Relaxed structures from a DFT study of gaseous RuF2; name: ruthenium difluoride

They can include metastable forms and fragments. An ion may have rearranged or come apart. Learned potentials proposed many of the starting structures.

The neutral form of RuF2 (2 F and 1 Ru atoms, quintet), relaxed in ωB97X-D3(BJ):
3
pbc="F F F"
Ru 0 0 0
F -1.542 0.462 0.966
F 1.542 -0.462 -0.966

The cation of RuF2 (2 F and 1 Ru atoms, charge +1, quartet), relaxed in ωB97X-D3(BJ):
3
pbc="F F F"
Ru 0 0 0
F -1.462 0.44 0.934
F 1.462 -0.44 -0.934

The anion of RuF2 (2 F and 1 Ru atoms, charge -1, quartet), relaxed in ωB97X-D3(BJ):
3
pbc="F F F"
Ru 0 -0.001 0
F 1.667 0.791 -0.627
F -1.667 -0.79 0.627
